Relaxed structures from a DFT study of an O vacancy in amorphous Ga-Zn oxide (Ga:Zn = 1:5)

They can include metastable forms and reference structures, such as a clean host or a free molecule. Learned potentials proposed many of the starting structures, and made any amorphous part.

A periodic cell (Ga12O77Zn60, charge +2), relaxed in r2SCAN:
149
Lattice="12.428 0 0 0 12.428 0 0 0 12.428" pbc="T T T"
O 8.943 8.874 0.001
Zn 2.651 1.915 0.071
O 5.827 7.686 0.141
Zn 4.81 9.338 0.244
O 0.145 8.203 0.444
O 3.149 3.762 0.466
Zn 2.695 11.582 0.511
O 0.652 11.678 0.51
Zn 5.855 5.663 0.593
O 9.739 3.484 0.708
O 6.159 3.585 0.677
Zn 6.666 12.019 0.864
Zn 9.373 5.425 0.953
Zn 7.538 7.839 1.016
O 8.689 11.787 1.137
Zn 7.927 2.766 1.217
O 0.024 5.096 1.35
Zn 0.178 9.967 1.285
Ga 9.216 10.072 1.404
Zn 1.899 4.819 1.494
O 7.72 5.988 1.607
O 2.341 6.98 1.639
O 3.762 10.233 1.596
O 2.56 0.848 1.697
Zn 0.637 0.579 2.028
Zn 4.63 3.583 1.982
Zn 0.293 6.986 1.995
Zn 11.221 3.748 2.051
O 10.847 10.066 2.163
O 7.923 9.223 2.396
O 5.142 5.425 2.489
Zn 2.716 8.797 2.516
O 6.269 12.346 2.696
O 12.222 2.261 2.76
Zn 8.315 0.247 2.937
O 1.078 9.667 3.037
O 8.044 2.228 3.057
Zn 3.491 6.172 3.102
Zn 4.801 11.084 3.109
O 2.48 4.465 3.373
O 10.194 4.76 3.387
Zn 6.871 5.591 3.418
Zn 3.249 1.113 3.551
O 4.692 2.539 3.632
Ga 11.061 11.023 3.709
O 12.238 7.037 3.81
O 0.092 12.188 3.757
Zn 6.333 1.603 3.95
Zn 0.991 3.266 3.966
Zn 11.173 1.272 4.126
O 3.345 7.802 4.089
Ga 7.478 9.076 4.111
O 9.739 12.234 4.102
Zn 8.995 3.459 4.322
Zn 1.725 11.085 4.325
O 3.482 11.81 4.312
O 6.802 7.338 4.389
O 5.851 9.937 4.403
Ga 11.245 5.713 4.577
Zn 0.145 8.727 4.59
Zn 3.574 3.599 4.871
Zn 5.061 8.142 4.874
O 2.22 2.101 4.979
O 7.616 4.674 5.003
O 11.185 9.951 5.161
O 0 4.379 5.299
O 10.167 2.233 5.43
O 7.102 0.644 5.453
Zn 8.324 6.971 5.622
O 8.497 9.042 5.629
Zn 6.383 11.374 5.605
O 1.605 9.641 5.771
O 10.296 6.6 5.908
Zn 2.382 7.85 5.862
Zn 8.918 0.838 6.222
Zn 1.445 5.105 6.392
Ga 9.858 10.003 6.421
Zn 11.568 3.099 6.587
O 3.253 4.522 6.556
O 4.21 7.686 6.582
Zn 2.094 1.418 6.769
Zn 7.064 4.316 6.805
O 0.954 6.89 6.751
O 1.121 12.173 7.093
Zn 4.542 6.011 7.316
O 5.971 10.591 7.283
O 9.046 11.444 7.276
O 7.717 6.347 7.392
Zn 11.686 7.389 7.42
Ga 1.768 10.502 7.379
Zn 9.578 5.711 7.537
O 7.816 2.629 7.629
O 10.426 4.094 7.732
O 0.626 2.467 7.786
Zn 4.845 9.087 7.792
O 10.901 9.239 7.808
Zn 4.633 12.021 7.941
O 5.515 4.558 7.997
Zn 12.215 0.707 8.129
O 3.628 1.321 8.124
O 10.286 1.286 8.169
Zn 3.944 3.345 8.235
O 3.466 10.464 8.181
Zn 7.436 10.966 8.535
Ga 9.418 2.858 8.567
Zn 6.644 1.693 8.78
Ga 7.16 7.287 8.91
O 1.181 9.532 8.886
O 10.451 6.729 8.958
O 5.344 7.597 8.986
Zn 9.877 12.098 9.11
Zn 9.705 8.461 9.303
O 7.858 8.985 9.291
Ga 11.93 10.001 9.299
O 6.054 12.397 9.254
O 11.815 11.821 9.556
Zn 0.909 3.011 9.705
O 2.78 3.66 9.741
Zn 6.251 4.771 9.916
Zn 3.044 0.931 10.003
Zn 2.744 9.903 10.035
O 6.022 2.919 10.075
O 7.62 6.076 10.217
O 9.192 3.523 10.276
Zn 9.518 5.524 10.298
O 8.524 11.508 10.275
O 10.892 9.312 10.578
Zn 4.824 7.374 10.835
O 11.987 3.696 10.886
Zn 5.147 11.942 10.932
O 1.444 1.454 10.964
O 3.202 11.515 10.989
Zn 7.837 9.878 11.126
Ga 3.12 4.701 11.201
O 4.806 5.458 11.206
Zn 12.377 0.212 11.347
O 3.381 8.616 11.335
O 1.707 5.857 11.401
Ga 10.465 2.89 11.479
O 10.637 1.085 11.595
O 4.404 1.262 11.684
Zn 8.929 0.264 11.793
Ga 5.891 2.328 11.766
Zn 12.303 5.346 11.791
O 10.441 6.147 11.943
Zn 10.821 8.059 11.986
O 6.171 10.652 11.985
Zn 1.972 7.598 12.186
O 7.321 1.28 12.361

A periodic cell (Ga12O77Zn60, charge +2), relaxed in HSE06:
149
Lattice="12.428 0 0 0 12.428 0 0 0 12.428" pbc="T T T"
Zn 2.662 1.921 0.07
O 5.827 7.69 0.137
Zn 4.806 9.342 0.232
O 0.146 8.204 0.445
O 3.145 3.769 0.466
Zn 2.691 11.583 0.517
O 0.651 11.676 0.513
Zn 5.853 5.671 0.606
O 9.741 3.491 0.704
O 6.16 3.581 0.687
Zn 9.361 5.423 0.922
Zn 6.678 12.016 0.867
Zn 7.539 7.841 1.005
O 8.694 11.776 1.128
Zn 7.931 2.756 1.215
Zn 0.176 9.966 1.29
O 0.019 5.092 1.351
Ga 9.22 10.067 1.397
Zn 1.895 4.819 1.499
O 7.725 5.995 1.604
O 2.335 6.976 1.642
O 3.759 10.223 1.594
O 2.553 0.855 1.692
Zn 0.638 0.584 2.033
Zn 4.638 3.593 1.993
Zn 0.291 6.981 1.996
Zn 11.213 3.75 2.062
O 10.844 10.051 2.159
O 7.928 9.223 2.383
O 5.144 5.433 2.496
Zn 2.719 8.79 2.526
O 6.27 12.334 2.696
O 12.213 2.263 2.776
Zn 8.312 0.234 2.935
O 8.054 2.206 3.043
O 1.079 9.656 3.038
Zn 3.485 6.17 3.099
Zn 4.796 11.081 3.108
O 2.471 4.468 3.378
O 10.195 4.744 3.415
Zn 6.881 5.59 3.43
Zn 3.249 1.115 3.553
O 4.69 2.534 3.63
Ga 11.071 11.013 3.695
O 0.094 12.177 3.746
O 12.223 7.035 3.808
Zn 6.341 1.609 3.943
Zn 0.984 3.267 3.983
Zn 11.151 1.253 4.116
O 3.366 7.798 4.09
Ga 7.48 9.084 4.088
O 9.75 12.214 4.069
Zn 8.986 3.439 4.326
Zn 1.721 11.077 4.328
O 3.474 11.809 4.299
O 6.843 7.341 4.401
O 5.86 9.93 4.393
Ga 11.241 5.713 4.583
Zn 0.141 8.725 4.585
Zn 3.564 3.592 4.866
Zn 5.083 8.133 4.868
O 2.217 2.102 4.986
O 7.534 4.564 4.975
O 11.191 9.958 5.156
O 12.424 4.387 5.316
O 7.097 0.638 5.448
O 10.167 2.216 5.436
O 8.502 9.112 5.605
Zn 6.398 11.36 5.603
Zn 8.349 7.085 5.672
O 1.607 9.639 5.778
O 10.297 6.619 5.904
Zn 2.409 7.865 5.872
Zn 8.88 0.885 6.265
Zn 1.441 5.116 6.4
Ga 9.875 10.042 6.416
Zn 11.553 3.103 6.595
O 3.253 4.528 6.554
O 4.238 7.683 6.577
Zn 2.081 1.413 6.776
Zn 7.047 4.277 6.789
O 0.97 6.904 6.753
O 1.119 12.165 7.101
Zn 4.541 6.003 7.317
O 5.968 10.591 7.28
O 9.05 11.458 7.285
O 7.715 6.361 7.377
Zn 11.7 7.396 7.43
Ga 1.769 10.5 7.382
Zn 9.577 5.723 7.519
O 7.82 2.592 7.635
O 10.389 4.094 7.717
O 0.616 2.462 7.792
Zn 4.848 9.085 7.793
O 10.905 9.258 7.801
Zn 4.627 12.012 7.943
O 5.517 4.545 7.994
Zn 12.212 0.702 8.133
O 3.626 1.322 8.125
O 10.29 1.294 8.19
Zn 3.923 3.353 8.226
O 3.464 10.455 8.18
Zn 7.437 10.964 8.529
Ga 9.414 2.856 8.574
Zn 6.632 1.693 8.806
O 10.452 6.733 8.939
Ga 7.161 7.283 8.905
O 1.178 9.543 8.89
O 5.351 7.594 8.989
Zn 9.882 12.099 9.114
O 6.045 12.388 9.249
Zn 9.711 8.469 9.285
O 7.861 8.977 9.286
Ga 11.93 10.006 9.298
O 11.814 11.818 9.563
Zn 0.914 3.016 9.71
O 2.78 3.675 9.744
Zn 6.235 4.776 9.915
Zn 3.046 0.931 10.01
Zn 2.744 9.907 10.038
O 6.05 2.922 10.1
O 7.627 6.067 10.193
O 9.205 3.525 10.275
Zn 9.526 5.527 10.286
O 8.523 11.514 10.274
O 10.897 9.3 10.563
Zn 4.822 7.372 10.836
O 11.984 3.696 10.885
Zn 5.152 11.942 10.934
O 1.448 1.459 10.965
O 3.207 11.517 10.99
Zn 7.84 9.883 11.12
Ga 3.119 4.705 11.207
O 4.802 5.459 11.21
O 3.377 8.612 11.332
Zn 12.379 0.217 11.354
O 1.706 5.855 11.398
Ga 10.469 2.892 11.48
O 10.637 1.093 11.603
O 4.412 1.265 11.683
Zn 8.934 0.262 11.797
Ga 5.894 2.329 11.78
Zn 12.302 5.338 11.796
O 10.441 6.153 11.93
Zn 10.828 8.063 11.982
O 6.171 10.653 11.986
Zn 1.966 7.591 12.186
O 7.32 1.276 12.364
O 8.947 8.878 12.423

A periodic cell (Ga12O77Zn60, charge +2), relaxed in r2SCAN:
149
Lattice="12.428 0 0 0 12.428 0 0 0 12.428" pbc="T T T"
O 5.86 7.704 0.109
Zn 4.808 9.335 0.278
Zn 5.818 5.679 0.462
O 0.081 8.252 0.497
O 6.106 3.612 0.613
O 0.702 11.722 0.554
Zn 2.755 11.694 0.562
O 9.768 3.457 0.704
Zn 6.579 12.097 0.818
Zn 7.635 7.792 0.874
Zn 7.962 2.761 1.138
O 8.596 11.783 1.122
Zn 9.479 5.408 1.19
O 12.394 5.156 1.261
Zn 0.21 10.009 1.32
Ga 9.241 10.104 1.341
Zn 1.808 4.639 1.435
O 7.716 5.963 1.53
O 2.291 6.999 1.554
O 3.766 10.299 1.598
O 2.531 1.016 1.679
Zn 0.644 0.676 2.034
Zn 11.265 3.719 2
Zn 0.308 6.993 2.035
O 10.864 10.146 2.124
Zn 5.07 3.545 2.236
O 8.101 9.055 2.305
O 5.177 5.454 2.404
Zn 2.755 8.815 2.49
O 6.209 0.025 2.654
O 12.229 2.317 2.832
Zn 8.244 0.274 2.925
Zn 3.459 6.117 2.923
O 7.957 2.274 3.001
O 1.1 9.647 3.084
O 2.427 4.423 3.218
O 10.138 4.809 3.239
Zn 4.834 11.131 3.178
Zn 6.909 5.67 3.335
Zn 3.226 1.276 3.55
Ga 11.061 11.055 3.692
O 0.096 12.231 3.739
O 4.689 2.649 3.832
O 12.257 7.035 3.862
O 3.577 7.765 3.881
Zn 6.287 1.587 4.04
Ga 7.641 9.013 4.024
O 9.754 12.297 3.986
Zn 11.105 1.315 4.112
Zn 0.949 3.37 4.072
Zn 1.736 11.157 4.109
O 5.981 9.927 4.231
Zn 8.95 3.467 4.251
O 3.423 11.916 4.267
O 7.017 7.319 4.418
Ga 11.137 5.746 4.532
Zn 0.157 8.714 4.708
Zn 5.233 8.189 4.762
Zn 3.431 3.893 4.916
O 7.503 4.572 4.963
O 2.257 2.245 5.053
O 11.245 10.048 5.194
O 12.338 4.466 5.328
O 7.085 0.61 5.445
O 10.102 2.284 5.429
O 8.385 9.768 5.489
Zn 6.858 11.159 5.595
Zn 8.197 6.399 5.742
Zn 2.749 7.438 5.662
O 10.073 6.545 5.775
O 1.691 9.067 5.892
O 2.935 5.439 6.009
Zn 8.778 1.039 6.282
Ga 9.879 10.286 6.411
O 4.491 7.777 6.483
Zn 11.537 3.103 6.606
Zn 2.057 1.254 6.681
Zn 1.168 5.325 6.671
Zn 6.99 4.163 6.851
O 1.188 11.916 7.167
O 7.092 6.185 7.308
Ga 1.887 10.205 7.298
O 6.053 10.651 7.272
O 9.035 11.727 7.303
Zn 4.991 6.168 7.351
Zn 10.63 6.076 7.607
O 0.607 2.301 7.67
O 7.867 2.548 7.691
O 10.377 4.183 7.662
O 0.128 6.328 7.831
Zn 5.047 9.084 7.784
O 5.242 4.319 7.855
O 10.696 9.604 7.919
Zn 4.72 11.97 7.869
O 3.537 1.132 8.11
Zn 12.266 0.562 8.166
O 3.53 10.373 8.187
O 10.476 1.412 8.463
Zn 4 3.012 8.595
Ga 9.486 2.964 8.601
Zn 7.479 10.976 8.581
Zn 6.71 1.666 8.889
O 9.317 6.657 8.944
Ga 7.344 7.117 8.934
O 1.251 9.269 8.88
O 5.432 7.576 8.971
Zn 9.908 12.15 9.112
Zn 9.722 8.496 9.18
Ga 11.991 9.93 9.212
O 7.823 8.976 9.315
O 6.058 12.388 9.305
O 2.511 3.921 9.388
Zn 0.562 7.254 9.388
Zn 0.797 2.979 9.567
Zn 2.678 0.49 9.737
O 11.861 11.681 9.675
Zn 5.861 4.736 9.825
O 5.645 2.822 10.035
Zn 2.859 9.805 10.001
O 11.477 8.438 10.193
O 9.091 3.463 10.333
O 8.611 11.46 10.296
O 7.198 5.942 10.415
Zn 9.094 5.46 10.516
O 1.403 1.413 10.791
O 11.948 3.693 10.827
Zn 4.912 7.404 10.789
Ga 2.773 4.909 10.899
O 1.365 6.236 10.921
Zn 5.068 11.963 10.918
O 3.137 11.468 10.958
O 4.501 5.517 11.117
Zn 7.719 9.868 11.085
Zn 12.37 0.205 11.4
O 3.397 8.587 11.366
Ga 10.449 2.862 11.463
O 10.654 1.069 11.689
Zn 12.14 5.361 11.738
Zn 8.932 0.244 11.795
Ga 5.805 2.288 11.781
O 4.463 1.092 12.027
O 10.288 6.124 11.966
Zn 10.804 8.024 11.976
O 6.125 10.668 11.974
Zn 1.896 7.688 12.194
O 7.341 1.339 12.269
Zn 2.664 1.934 12.328
O 9.059 8.963 12.287
O 2.623 3.84 12.396

A periodic cell (Ga12O77Zn60, charge +2), relaxed in HSE06:
149
Lattice="12.428 0 0 0 12.428 0 0 0 12.428" pbc="T T T"
O 5.862 7.705 0.11
Zn 4.807 9.341 0.263
Zn 5.828 5.685 0.477
O 0.083 8.261 0.495
O 6.091 3.605 0.625
O 0.7 11.719 0.551
Zn 2.752 11.693 0.565
O 9.762 3.46 0.701
Zn 6.595 12.096 0.82
Zn 7.633 7.799 0.88
Zn 7.952 2.764 1.137
O 8.603 11.779 1.118
Zn 9.483 5.41 1.19
O 12.384 5.159 1.268
Zn 0.202 10.013 1.33
Ga 9.244 10.104 1.346
Zn 1.803 4.671 1.432
O 7.721 5.969 1.529
O 2.283 6.988 1.558
O 3.764 10.288 1.595
O 2.527 1.017 1.676
Zn 0.643 0.678 2.03
Zn 11.259 3.715 2
Zn 0.297 7.001 2.034
O 10.86 10.145 2.13
Zn 5.032 3.558 2.24
O 8.107 9.06 2.31
O 5.181 5.458 2.411
Zn 2.754 8.812 2.498
O 6.214 0.017 2.651
O 12.226 2.318 2.833
Zn 8.251 0.278 2.919
Zn 3.462 6.122 2.929
O 7.962 2.27 2.997
O 1.102 9.643 3.088
O 2.449 4.41 3.202
O 10.137 4.808 3.236
Zn 4.836 11.127 3.177
Zn 6.914 5.678 3.335
Zn 3.229 1.273 3.557
Ga 11.065 11.052 3.692
O 0.094 12.226 3.729
O 4.694 2.639 3.833
O 12.238 7.04 3.859
O 3.584 7.768 3.882
Zn 6.293 1.578 4.03
Ga 7.642 9.016 4.023
O 9.761 12.29 3.972
Zn 11.099 1.308 4.101
Zn 0.958 3.372 4.063
Zn 1.729 11.159 4.109
O 5.99 9.926 4.229
Zn 8.947 3.468 4.252
O 3.42 11.91 4.257
O 7.025 7.325 4.415
Ga 11.132 5.744 4.526
Zn 0.154 8.712 4.716
Zn 5.239 8.192 4.758
Zn 3.425 3.885 4.919
O 7.503 4.573 4.967
O 2.255 2.246 5.058
O 11.244 10.053 5.193
O 12.332 4.462 5.315
O 7.091 0.606 5.439
O 10.103 2.277 5.422
O 8.396 9.764 5.48
Zn 6.867 11.154 5.601
Zn 8.192 6.398 5.741
Zn 2.767 7.44 5.666
O 10.071 6.526 5.774
O 1.686 9.053 5.909
O 2.912 5.439 5.993
Zn 8.774 1.039 6.288
Ga 9.88 10.283 6.407
O 4.507 7.772 6.479
Zn 11.525 3.103 6.599
Zn 2.053 1.26 6.695
Zn 1.152 5.316 6.664
Zn 6.995 4.161 6.858
O 1.187 11.907 7.158
O 7.108 6.183 7.322
Ga 1.886 10.202 7.3
O 6.05 10.648 7.271
O 9.033 11.715 7.297
Zn 5.024 6.183 7.373
Zn 10.63 6.062 7.604
O 0.598 2.295 7.673
O 7.868 2.544 7.701
O 10.379 4.171 7.672
O 0.128 6.324 7.835
Zn 5.043 9.082 7.78
O 5.247 4.321 7.857
O 10.697 9.616 7.919
Zn 4.716 11.965 7.87
O 3.537 1.139 8.117
Zn 12.261 0.555 8.155
O 3.527 10.368 8.183
O 10.465 1.398 8.447
Zn 4 3.023 8.599
Ga 9.489 2.951 8.601
Zn 7.476 10.975 8.575
Zn 6.707 1.674 8.906
O 9.323 6.662 8.944
Ga 7.355 7.118 8.944
O 1.248 9.279 8.883
O 5.444 7.579 8.975
Zn 9.912 12.132 9.1
Zn 9.725 8.496 9.168
Ga 11.991 9.93 9.209
O 7.828 8.977 9.32
O 6.052 12.389 9.296
O 2.51 3.921 9.396
Zn 0.561 7.256 9.384
Zn 0.796 2.978 9.572
O 11.859 11.676 9.67
Zn 2.691 0.503 9.755
Zn 5.859 4.74 9.831
O 5.651 2.828 10.046
Zn 2.856 9.812 10.003
O 11.476 8.447 10.189
O 9.103 3.458 10.327
O 8.607 11.474 10.292
O 7.205 5.94 10.41
Zn 9.099 5.458 10.508
O 1.399 1.413 10.792
O 11.943 3.691 10.834
Zn 4.909 7.398 10.792
Ga 2.769 4.91 10.899
O 1.364 6.236 10.921
Zn 5.078 11.966 10.92
O 3.148 11.469 10.956
O 4.493 5.516 11.111
Zn 7.734 9.878 11.085
Zn 12.365 0.203 11.397
O 3.394 8.585 11.361
Ga 10.447 2.865 11.467
O 10.653 1.075 11.691
Zn 12.137 5.354 11.744
Zn 8.934 0.248 11.796
Ga 5.799 2.292 11.789
O 4.452 1.105 12.006
O 10.288 6.128 11.965
Zn 10.807 8.027 11.97
O 6.129 10.672 11.975
Zn 1.896 7.68 12.197
O 7.332 1.34 12.269
Zn 2.656 1.948 12.332
O 9.063 8.971 12.294
O 2.61 3.853 12.396

A periodic cell (Ga12O77Zn60, charge +2), relaxed in r2SCAN:
149
Lattice="12.428 0 0 0 12.428 0 0 0 12.428" pbc="T T T"
Zn 2.621 1.901 0.046
O 5.803 7.668 0.15
Zn 4.779 9.307 0.28
O 3.12 3.746 0.426
O 0.128 8.19 0.446
O 0.625 11.669 0.531
O 6.104 3.554 0.648
Zn 5.805 5.635 0.581
Zn 2.669 11.558 0.552
O 9.704 3.445 0.696
Zn 6.614 12.009 0.863
Zn 7.546 7.767 0.968
Zn 9.424 5.39 1.138
O 8.627 11.746 1.149
Zn 7.879 2.745 1.2
O 12.405 5.068 1.341
Zn 0.159 9.947 1.296
Zn 1.858 4.806 1.44
Ga 9.184 10.036 1.396
O 7.667 5.921 1.588
O 2.316 6.958 1.641
O 3.73 10.212 1.616
O 2.533 0.854 1.688
Zn 4.561 3.542 1.962
Zn 11.222 3.655 2.001
Zn 0.281 6.971 1.989
Zn 0.625 0.549 2.062
O 10.822 10.057 2.142
O 7.984 9.076 2.394
O 5.057 5.392 2.461
Zn 2.689 8.774 2.534
O 6.238 12.314 2.694
O 12.199 2.22 2.785
Zn 8.268 0.208 2.974
O 7.987 2.2 3.039
Zn 3.41 6.124 3.143
O 1.031 9.614 3.057
O 10.099 4.757 3.234
Zn 4.793 11.053 3.182
O 2.446 4.385 3.273
Zn 6.771 5.535 3.348
Zn 3.218 1.103 3.558
O 4.682 2.503 3.618
Ga 11.036 10.982 3.706
O 12.229 7.003 3.799
O 0.067 12.152 3.778
Zn 6.287 1.519 3.991
Zn 0.98 3.245 3.964
Zn 11.139 1.244 4.15
O 3.319 7.771 4.099
Ga 7.483 8.99 4.093
O 9.746 12.23 4.075
Zn 8.949 3.421 4.263
Zn 1.687 11.047 4.308
O 3.416 11.796 4.29
O 6.784 7.28 4.4
O 5.843 9.869 4.362
Ga 11.139 5.708 4.467
Zn 0.106 8.668 4.651
Zn 3.589 3.607 4.82
Zn 5.036 8.153 4.879
O 2.22 2.116 5.002
O 7.511 4.593 4.986
O 12.342 4.405 5.216
O 11.126 9.897 5.16
O 7.132 0.557 5.44
O 10.139 2.269 5.426
Zn 8.158 6.497 5.487
O 8.275 9.61 5.607
O 10.06 6.581 5.664
Zn 6.78 11.132 5.661
O 1.57 9.656 5.79
Zn 2.423 7.898 5.889
O 3.201 4.819 6.215
Zn 1.372 5.231 6.187
Zn 8.87 0.929 6.267
Ga 9.841 10.109 6.446
Zn 11.551 3.165 6.585
O 4.236 7.705 6.605
O 0.92 6.987 6.74
Zn 2.109 1.469 6.803
Zn 7.048 4.279 6.873
Zn 4.441 5.936 7.227
O 1.14 12.207 7.181
O 5.971 10.607 7.332
O 7.776 6.282 7.42
Ga 1.755 10.517 7.39
O 9.079 11.561 7.361
Zn 9.8 5.979 7.486
O 7.832 2.599 7.65
O 10.372 4.214 7.657
O 0.62 2.523 7.761
Zn 4.866 9.089 7.813
Zn 12.017 7.628 7.857
O 10.876 9.344 7.862
Zn 4.662 11.997 7.924
O 5.454 4.535 7.995
Zn 12.218 0.776 8.149
O 3.616 1.254 8.191
O 10.329 1.403 8.242
O 3.438 10.443 8.214
Ga 9.441 2.976 8.554
Zn 7.45 10.976 8.576
Zn 4.235 3.11 8.669
Zn 6.746 1.623 8.835
Ga 7.162 7.281 8.871
O 1.098 9.463 8.854
O 10.574 6.828 9.043
O 5.364 7.62 9.009
Zn 9.87 12.22 9.168
O 7.862 8.979 9.284
O 6.055 12.387 9.305
Zn 9.708 8.545 9.357
Ga 11.908 10.113 9.357
O 11.824 11.907 9.598
Zn 0.907 3.046 9.685
O 2.759 3.711 9.727
Zn 6.249 4.795 9.916
Zn 2.907 0.749 9.987
O 5.906 2.908 10.02
Zn 2.721 9.826 10.02
O 7.608 6.098 10.22
O 9.148 3.581 10.268
O 8.54 11.496 10.297
Zn 9.491 5.58 10.353
O 10.922 9.357 10.637
O 11.941 3.705 10.849
Zn 4.843 7.378 10.834
Zn 5.088 11.908 10.94
O 1.402 1.465 10.95
O 3.135 11.449 11.004
Zn 7.782 9.877 11.129
Ga 3.086 4.727 11.197
O 4.79 5.451 11.19
O 3.363 8.58 11.335
Zn 12.341 0.246 11.408
O 1.657 5.857 11.406
Ga 10.417 2.902 11.458
O 10.587 1.096 11.586
O 4.357 1.222 11.667
Ga 5.827 2.298 11.748
Zn 8.905 0.239 11.835
Zn 12.247 5.341 11.791
O 10.391 6.146 12.015
Zn 10.8 8.051 12.001
O 6.124 10.63 11.987
Zn 1.948 7.593 12.199
O 7.274 1.264 12.321
O 8.909 8.861 12.395

A periodic cell (Ga12O77Zn60, charge +2), relaxed in HSE06:
149
Lattice="12.428 0 0 0 12.428 0 0 0 12.428" pbc="T T T"
Zn 2.629 1.904 0.04
O 5.805 7.674 0.151
Zn 4.78 9.316 0.268
O 3.115 3.751 0.418
O 0.124 8.197 0.453
O 0.625 11.667 0.529
Zn 5.804 5.645 0.586
Zn 2.669 11.558 0.556
O 9.706 3.448 0.692
O 6.101 3.554 0.651
Zn 6.625 12.016 0.862
Zn 7.545 7.778 0.972
Zn 9.425 5.389 1.132
O 8.63 11.747 1.149
Zn 7.878 2.745 1.197
O 12.405 5.069 1.34
Zn 0.149 9.952 1.307
Zn 1.859 4.812 1.435
Ga 9.182 10.04 1.405
O 7.673 5.931 1.585
O 2.31 6.957 1.644
O 3.73 10.203 1.615
O 2.528 0.857 1.681
Zn 4.562 3.551 1.967
Zn 11.223 3.655 1.998
Zn 0.28 6.969 1.991
Zn 0.626 0.549 2.061
O 10.815 10.069 2.15
O 7.989 9.082 2.4
O 5.057 5.397 2.462
Zn 2.69 8.771 2.543
O 6.239 12.311 2.691
O 12.2 2.224 2.786
Zn 8.27 0.214 2.97
O 7.986 2.201 3.036
Zn 3.405 6.125 3.14
O 1.033 9.612 3.058
O 10.105 4.753 3.234
Zn 4.795 11.049 3.183
O 2.444 4.385 3.266
Zn 6.773 5.549 3.342
Zn 3.217 1.103 3.556
O 4.681 2.498 3.616
Ga 11.037 10.99 3.71
O 12.216 7.006 3.8
O 0.067 12.151 3.773
Zn 6.288 1.513 3.982
Zn 0.98 3.25 3.968
Zn 11.134 1.245 4.136
O 3.326 7.768 4.103
Ga 7.485 8.99 4.093
O 9.75 12.233 4.066
Zn 8.944 3.425 4.263
Zn 1.684 11.044 4.317
O 3.412 11.794 4.278
O 6.794 7.286 4.396
O 5.851 9.866 4.36
Ga 11.136 5.708 4.464
Zn 0.098 8.677 4.64
Zn 3.577 3.596 4.812
Zn 5.043 8.152 4.875
O 2.214 2.113 5.004
O 7.504 4.593 4.987
O 12.341 4.41 5.219
O 11.127 9.909 5.16
O 7.136 0.551 5.436
O 10.14 2.265 5.42
Zn 8.149 6.488 5.496
O 8.288 9.607 5.596
O 10.053 6.568 5.656
Zn 6.787 11.124 5.665
O 1.571 9.652 5.797
Zn 2.439 7.905 5.901
O 3.197 4.822 6.199
Zn 1.366 5.233 6.199
Zn 8.873 0.92 6.256
Ga 9.845 10.102 6.444
Zn 11.539 3.171 6.585
O 4.256 7.703 6.604
Zn 2.097 1.465 6.809
O 0.948 6.987 6.768
Zn 7.05 4.274 6.88
Zn 4.426 5.925 7.217
O 1.138 12.197 7.183
O 5.972 10.603 7.33
O 7.777 6.284 7.426
Ga 1.753 10.512 7.393
O 9.082 11.547 7.357
Zn 9.8 5.975 7.478
O 7.826 2.6 7.665
O 10.36 4.209 7.659
O 0.607 2.514 7.764
Zn 4.868 9.086 7.816
Zn 12.047 7.623 7.891
O 10.886 9.346 7.855
Zn 4.661 11.989 7.923
O 5.448 4.533 7.994
Zn 12.209 0.767 8.141
O 3.615 1.254 8.193
O 10.318 1.395 8.232
O 3.433 10.437 8.213
Ga 9.439 2.966 8.549
Zn 7.45 10.968 8.572
Zn 4.225 3.113 8.679
Zn 6.739 1.632 8.855
Ga 7.166 7.28 8.877
O 1.093 9.471 8.859
O 10.584 6.821 9.029
O 5.378 7.632 9.022
Zn 9.869 12.209 9.156
Zn 9.72 8.537 9.337
O 7.873 8.971 9.287
O 6.052 12.385 9.294
Ga 11.902 10.114 9.352
O 11.817 11.901 9.596
Zn 0.906 3.051 9.686
O 2.753 3.73 9.726
Zn 6.228 4.802 9.913
Zn 2.906 0.743 9.991
O 5.895 2.91 10.032
Zn 2.72 9.831 10.023
O 7.609 6.087 10.209
O 9.161 3.57 10.261
O 8.537 11.505 10.295
Zn 9.489 5.572 10.353
O 10.926 9.341 10.623
Zn 4.838 7.38 10.839
O 1.405 1.466 10.944
O 11.94 3.702 10.856
Zn 5.099 11.911 10.937
O 3.145 11.451 11.003
Zn 7.795 9.882 11.128
Ga 3.081 4.733 11.199
O 4.781 5.456 11.194
O 3.356 8.58 11.337
Zn 12.341 0.249 11.407
O 1.654 5.86 11.406
Ga 10.419 2.901 11.458
O 10.589 1.101 11.596
O 4.367 1.217 11.677
Zn 8.909 0.24 11.837
Ga 5.824 2.302 11.756
Zn 12.243 5.337 11.793
O 10.388 6.15 12.009
Zn 10.801 8.056 12.004
O 6.129 10.635 11.988
Zn 1.94 7.591 12.201
O 7.274 1.27 12.319
O 8.916 8.874 12.405
